Relaxed structures: MgBr2 on arsenene

In the stack, the two sheets are strained by up to about 3% to share a cell.

The stack (As26Br24Mg12), relaxed in r2SCAN+rVV10:
62
Lattice="13.0492 0 0 -6.5246 11.3009 0 0 0 22.0815" pbc="T T F"
As 9.531 0.867 7.011
As 6.023 1.742 7.012
As 2.515 2.607 7.007
As -1.004 3.467 7.002
As 8.53 4.34 7.01
As 5.027 5.216 7.007
As 1.508 6.086 6.989
As -2.012 6.948 6.995
As 7.529 7.822 7.013
As 4.016 8.697 7.007
As 0.492 9.567 6.998
As -3.016 10.433 7.012
As 6.524 11.298 7.017
As 7.522 0.287 8.375
As 4.017 1.161 8.378
As 0.508 2.03 8.373
As 10.04 2.893 8.375
As 6.525 3.767 8.381
As 3.014 4.644 8.361
As -0.497 5.502 8.352
As 9.036 6.367 8.372
As 5.518 7.245 8.375
As 1.997 8.117 8.356
As -1.511 8.973 8.364
As -5.019 9.848 8.382
As 4.512 10.723 8.379
Br 2.482 0.171 12.043
Br 9.014 0.171 12.044
Br 5.749 2.051 12.046
Br 9.008 3.941 12.042
Br 5.746 5.815 12.045
Br -0.768 9.593 12.05
Br 5.753 9.583 12.041
Br -0.785 2.052 12.052
Br 2.481 3.928 12.053
Br -0.785 5.825 12.062
Br -4.037 7.71 12.052
Br 2.492 7.697 12.062
Mg 0.304 0.166 13.58
Mg 6.831 0.168 13.582
Mg 3.571 2.05 13.58
Mg 10.095 2.052 13.581
Mg 0.323 3.952 13.571
Mg 6.848 3.952 13.569
Mg -2.964 5.819 13.586
Mg 3.566 5.815 13.584
Mg 0.308 7.705 13.574
Mg 6.833 7.702 13.58
Mg -2.939 9.603 13.57
Mg 3.586 9.603 13.571
Br 4.658 0.171 15.106
Br 11.184 0.168 15.106
Br 1.394 2.052 15.099
Br 7.921 2.055 15.097
Br -1.866 3.934 15.099
Br 4.663 3.934 15.097
Br 1.396 5.82 15.106
Br 7.921 5.821 15.106
Br -1.867 7.707 15.099
Br 4.66 7.705 15.099
Br -5.126 9.586 15.098
Br 1.401 9.586 15.098
